Relaxed surfaces of Rh2AlSi2 (P-3m1)

Miller indices refer to the conventional cell with roughly a = 4.1 Å, c = 4.9 Å. A slab's termination, or an adsorbate's site, needn't be the most stable one. Unless it was free, the lattice is the bulk crystal's, which may come from another functional.

A (01-11) slab (5 Al, 10 Rh and 10 Si atoms), relaxed in r2SCAN:
25
Lattice="4.1081 0 0 -2.054 6.0659 0 0 0 27.7017" pbc="T T F"
Si 2.054 3.585 7.585
Al 0 0.235 7.832
Rh 0 4.813 7.803
Rh 2.054 1.489 8.589
Si 0 2.818 9.039
Si 0 5.438 10.099
Rh 0 0.724 10.498
Al 2.054 2.113 10.966
Rh 0 3.485 11.465
Si 2.054 4.873 11.88
Si 0 1.394 12.909
Rh 2.054 2.788 13.394
Al 0 4.173 13.851
Rh 2.054 5.558 14.308
Si 2.054 0.887 14.793
Si 2.054 3.473 15.821
Rh 0 4.861 16.236
Al 0 0.168 16.736
Rh 2.054 1.557 17.204
Si 0 2.909 17.603
Si 0 5.529 18.663
Rh 0 0.792 19.113
Al 2.054 2.045 19.87
Rh 0 3.534 19.899
Si 2.054 4.761 20.117

A (0001) slab (3 Al, 6 Rh and 6 Si atoms), relaxed in r2SCAN:
15
Lattice="4.1081 0 0 -2.054 3.5577 0 0 0 27.5871" pbc="T T F"
Si 0 2.372 7.279
Rh 2.054 1.186 8.03
Al 0 0 8.772
Rh 0 2.372 9.735
Si 2.054 1.186 10.558
Si 0 2.372 12.093
Rh 2.054 1.186 12.952
Al 0 0 13.794
Rh 0 2.372 14.635
Si 2.054 1.186 15.494
Si 0 2.372 17.029
Rh 2.054 1.186 17.852
Al 0 0 18.816
Rh 0 2.372 19.557
Si 2.054 1.186 20.308

A (11-20) slab (6 Al, 12 Rh and 12 Si atoms), relaxed in r2SCAN:
30
Lattice="4.9131 0 0 0 7.1154 0 0 0 24.6101" pbc="T T F"
Al 0 3.558 7.113
Rh 0.793 1.197 7.242
Rh 4.12 5.918 7.242
Si 3.187 1.098 7.27
Si 1.726 6.017 7.27
Al 0 0 9.226
Si 1.687 2.357 9.16
Si 3.226 4.759 9.16
Rh 4.047 2.401 9.289
Rh 0.866 4.714 9.289
Rh 0.84 1.182 11.273
Si 3.195 1.191 11.284
Al 0 3.558 11.307
Si 1.718 5.924 11.284
Rh 4.073 5.933 11.273
Al 0 0 13.303
Si 1.718 2.366 13.326
Rh 4.073 2.376 13.338
Rh 0.84 4.74 13.338
Si 3.195 4.749 13.326
Rh 0.866 1.156 15.321
Rh 4.047 5.959 15.321
Al 0 3.558 15.384
Si 3.226 1.201 15.451
Si 1.687 5.914 15.451
Si 1.726 2.459 17.34
Si 3.187 4.656 17.34
Rh 4.12 2.36 17.368
Rh 0.793 4.755 17.368
Al 0 0 17.497

A (10-10) slab (8 Al, 16 Rh and 16 Si atoms), relaxed in r2SCAN:
40
Lattice="4.1081 0 0 0 9.8261 0 0 0 28.5707" pbc="T T F"
Al 0 0.485 7.167
Rh 2.054 0.766 8.331
Rh 2.054 5.744 8.463
Si 2.054 3.156 8.569
Si 2.054 8.081 8.608
Si 0 6.566 9.42
Rh 0 4.028 9.548
Rh 0 8.991 9.576
Si 0 1.693 9.651
Al 2.054 0.033 10.741
Al 2.054 4.978 10.735
Si 0 3.243 11.894
Rh 0 5.772 11.92
Si 0 8.124 11.879
Rh 0 0.871 11.976
Si 2.054 1.73 13.116
Rh 2.054 4.086 13.107
Si 2.054 6.636 13.093
Rh 2.054 8.99 13.094
Al 0 4.961 14.261
Al 0 9.778 14.31
Rh 2.054 0.827 15.464
Si 2.054 3.183 15.455
Rh 2.054 5.749 15.477
Si 2.054 8.104 15.478
Rh 0 4.042 16.595
Si 0 1.67 16.677
Si 0 6.615 16.692
Rh 0 8.967 16.651
Al 2.054 4.88 17.83
Al 2.054 9.762 17.836
Si 0 3.22 18.919
Rh 0 0.885 19.023
Rh 0 5.748 18.994
Si 0 8.174 19.151
Si 2.054 1.757 20.002
Si 2.054 6.658 19.963
Rh 2.054 8.996 20.107
Rh 2.054 4.147 20.239
Al 0 4.428 21.404

A (01-11) slab (3 Al, 6 Rh and 6 Si atoms), relaxed in r2SCAN:
15
Lattice="4.1081 0 0 -2.054 6.0659 0 0 0 21.9387" pbc="T T F"
Si 2.054 3.603 7.602
Al 0 0.247 7.792
Rh 0 4.818 7.828
Rh 2.054 1.499 8.576
Si 0 2.827 9.073
Si 0 5.425 10.12
Rh 0 0.7 10.458
Al 2.054 2.087 10.969
Rh 0 3.473 11.48
Si 2.054 4.814 11.818
Si 0 1.346 12.865
Rh 2.054 2.674 13.363
Al 0 3.926 14.146
Rh 2.054 5.421 14.111
Si 2.054 0.57 14.337

A (01-11) slab with H added as an adsorbate (6 Al, 1 H, 12 Rh and 12 Si atoms), relaxed in r2SCAN with the first 16 atoms held:
31
Lattice="2.054 6.0659 0 -8.2161 0 0 0 0 21.9387" pbc="T T F"
Si -6.162 3.603 6.352
Si -2.054 3.603 6.352
Al -4.108 0.247 6.542
Al 0 0.247 6.542
Rh -4.108 4.818 6.578
Rh 0 4.818 6.578
Rh -6.162 1.499 7.326
Rh -2.054 1.499 7.326
Si -4.108 2.827 7.823
Si 0 2.827 7.823
Si -4.108 5.425 8.87
Si 0 5.425 8.87
Rh -4.108 0.7 9.208
Rh 0 0.7 9.208
Al -6.162 2.087 9.719
Al -2.054 2.087 9.719
Rh -4.1 3.468 10.22
Rh -0.008 3.482 10.226
Si -2.062 4.815 10.549
Si -6.157 4.813 10.568
Si -4.146 1.368 11.668
Si 0.041 1.364 11.664
Rh -6.159 2.696 12.072
Rh -2.053 2.679 12.111
Al -4.111 3.993 12.848
Rh -6.19 5.424 12.844
Rh -2.022 5.407 12.821
Al 0.009 3.902 12.931
Si -2.06 0.582 13.087
Si -6.155 0.628 13.316
H -6.145 0.902 14.789

A (01-11) slab with H added as an adsorbate (6 Al, 1 H, 12 Rh and 12 Si atoms), relaxed in r2SCAN with the first 16 atoms held:
31
Lattice="2.054 6.0659 0 -8.2161 0 0 0 0 21.9387" pbc="T T F"
Si -6.162 3.603 6.352
Si -2.054 3.603 6.352
Al -4.108 0.247 6.542
Al 0 0.247 6.542
Rh -4.108 4.818 6.578
Rh 0 4.818 6.578
Rh -6.162 1.499 7.326
Rh -2.054 1.499 7.326
Si -4.108 2.827 7.823
Si 0 2.827 7.823
Si -4.108 5.425 8.87
Si 0 5.425 8.87
Rh -4.108 0.7 9.208
Rh 0 0.7 9.208
Al -6.162 2.087 9.719
Al -2.054 2.087 9.719
Rh -4.117 3.464 10.241
Rh 0.012 3.472 10.246
Si -6.161 4.812 10.549
Si -2.058 4.817 10.562
Si -0.004 1.341 11.608
Si -4.108 1.358 11.607
Rh -2.044 2.681 12.116
Rh -6.15 2.674 12.171
Al -4.068 3.974 12.798
Al -0.055 4.004 12.78
Rh -6.161 5.409 12.879
Rh -2.057 5.453 12.868
Si -6.17 0.543 13.068
Si -2.057 0.596 13.097
H -6.586 3.699 13.599

A (01-11) slab with CO added as an adsorbate (6 Al, 1 C, 1 O, 12 Rh and 12 Si atoms), relaxed in r2SCAN with the first 16 atoms held:
32
Lattice="2.054 6.0659 0 -8.2161 0 0 0 0 21.9387" pbc="T T F"
Si -6.162 3.603 6.352
Si -2.054 3.603 6.352
Al -4.108 0.247 6.542
Al 0 0.247 6.542
Rh -4.108 4.818 6.578
Rh 0 4.818 6.578
Rh -6.162 1.499 7.326
Rh -2.054 1.499 7.326
Si -4.108 2.827 7.823
Si 0 2.827 7.823
Si -4.108 5.425 8.87
Si 0 5.425 8.87
Rh -4.108 0.7 9.208
Rh 0 0.7 9.208
Al -6.162 2.087 9.719
Al -2.054 2.087 9.719
Rh -4.097 3.475 10.229
Rh -0.01 3.489 10.235
Si -2.058 4.797 10.531
Si -6.158 4.85 10.694
Si -4.11 1.339 11.58
Si 0.002 1.296 11.644
Rh -2.041 2.649 12.136
Rh -6.173 2.689 12.082
Al -4.113 3.949 12.831
Rh -2.059 5.406 12.826
Al 0.006 3.949 12.859
Si -6.096 0.629 13.127
Si -2.12 0.596 13.134
Rh -6.154 5.446 13.18
C -6.157 5.29 15.101
O -6.159 5.227 16.242

A (01-11) slab with CO added as an adsorbate (6 Al, 1 C, 1 O, 12 Rh and 12 Si atoms), relaxed in r2SCAN with the first 16 atoms held:
32
Lattice="2.054 6.0659 0 -8.2161 0 0 0 0 21.9387" pbc="T T F"
Si -6.162 3.603 6.352
Si -2.054 3.603 6.352
Al -4.108 0.247 6.542
Al 0 0.247 6.542
Rh -4.108 4.818 6.578
Rh 0 4.818 6.578
Rh -6.162 1.499 7.326
Rh -2.054 1.499 7.326
Si -4.108 2.827 7.823
Si 0 2.827 7.823
Si -4.108 5.425 8.87
Si 0 5.425 8.87
Rh -4.108 0.7 9.208
Rh 0 0.7 9.208
Al -6.162 2.087 9.719
Al -2.054 2.087 9.719
Rh -4.107 3.486 10.233
Rh 0.004 3.459 10.223
Si -6.174 4.816 10.574
Si -2.044 4.808 10.559
Si -4.118 1.391 11.597
Si -0.009 1.364 11.632
Rh -2.048 2.706 12.098
Rh -6.163 2.754 12.112
Al 0.012 4.028 12.803
Al -4.073 3.931 12.923
Rh -2.044 5.47 12.854
Rh -6.054 5.477 12.989
Si -6.099 0.648 13.077
Si -2.106 0.662 13.218
C -0.892 0.361 14.622
O -0.494 0.382 15.722

A (01-11) slab (6 Al, 12 Rh and 12 Si atoms), relaxed in HSE06+D4 with the first 16 atoms held:
30
Lattice="2.054 6.0659 0 -8.2161 0 0 0 0 21.9387" pbc="T T F"
Si -6.162 3.603 6.352
Si -2.054 3.603 6.352
Al -4.108 0.247 6.542
Al 0 0.247 6.542
Rh -4.108 4.818 6.578
Rh 0 4.818 6.578
Rh -6.162 1.499 7.326
Rh -2.054 1.499 7.326
Si -4.108 2.827 7.823
Si 0 2.827 7.823
Si -4.108 5.425 8.87
Si 0 5.425 8.87
Rh -4.108 0.7 9.208
Rh 0 0.7 9.208
Al -6.162 2.087 9.719
Al -2.054 2.087 9.719
Rh -4.11 3.473 10.201
Rh -0.002 3.473 10.201
Si -6.166 4.798 10.509
Si -2.058 4.798 10.509
Si -4.11 1.355 11.56
Si -0.002 1.355 11.56
Rh -6.161 2.68 12.059
Rh -2.053 2.68 12.059
Al -4.107 3.911 12.833
Al 0.002 3.911 12.833
Rh -6.161 5.418 12.776
Rh -2.053 5.418 12.776
Si -6.164 0.567 12.961
Si -2.056 0.567 12.961

A (01-11) slab with H added as an adsorbate (6 Al, 1 H, 12 Rh and 12 Si atoms), relaxed in HSE06+D4 with the first 16 atoms held:
31
Lattice="2.054 6.0659 0 -8.2161 0 0 0 0 21.9387" pbc="T T F"
Si -6.162 3.603 6.352
Si -2.054 3.603 6.352
Al -4.108 0.247 6.542
Al 0 0.247 6.542
Rh -4.108 4.818 6.578
Rh 0 4.818 6.578
Rh -6.162 1.499 7.326
Rh -2.054 1.499 7.326
Si -4.108 2.827 7.823
Si 0 2.827 7.823
Si -4.108 5.425 8.87
Si 0 5.425 8.87
Rh -4.108 0.7 9.208
Rh 0 0.7 9.208
Al -6.162 2.087 9.719
Al -2.054 2.087 9.719
Rh -4.115 3.46 10.201
Rh 0.008 3.463 10.207
Si -6.165 4.797 10.481
Si -2.053 4.805 10.5
Si -4.115 1.376 11.557
Si -0.01 1.359 11.559
Rh -6.157 2.682 12.113
Rh -2.05 2.691 12.069
Al -4.073 3.974 12.738
Al -0.063 4.001 12.725
Rh -6.164 5.41 12.782
Rh -2.061 5.456 12.774
Si -6.174 0.54 12.926
Si -2.063 0.589 12.963
H -6.551 3.733 13.528

A (01-11) slab with CO added as an adsorbate (6 Al, 1 C, 1 O, 12 Rh and 12 Si atoms), relaxed in HSE06+D4 with the first 16 atoms held:
32
Lattice="2.054 6.0659 0 -8.2161 0 0 0 0 21.9387" pbc="T T F"
Si -6.162 3.603 6.352
Si -2.054 3.603 6.352
Al -4.108 0.247 6.542
Al 0 0.247 6.542
Rh -4.108 4.818 6.578
Rh 0 4.818 6.578
Rh -6.162 1.499 7.326
Rh -2.054 1.499 7.326
Si -4.108 2.827 7.823
Si 0 2.827 7.823
Si -4.108 5.425 8.87
Si 0 5.425 8.87
Rh -4.108 0.7 9.208
Rh 0 0.7 9.208
Al -6.162 2.087 9.719
Al -2.054 2.087 9.719
Rh -4.094 3.465 10.185
Rh -0.016 3.49 10.197
Si -2.065 4.778 10.46
Si -6.151 4.84 10.631
Si -4.109 1.359 11.54
Si -0.004 1.306 11.586
Rh -6.18 2.697 12.023
Rh -2.048 2.657 12.092
Rh -2.053 5.404 12.728
Al -4.114 3.948 12.752
Al 0.004 3.927 12.798
Si -6.103 0.623 12.991
Si -2.107 0.59 13.007
Rh -6.152 5.447 13.08
C -6.168 5.274 14.994
O -6.169 5.191 16.127
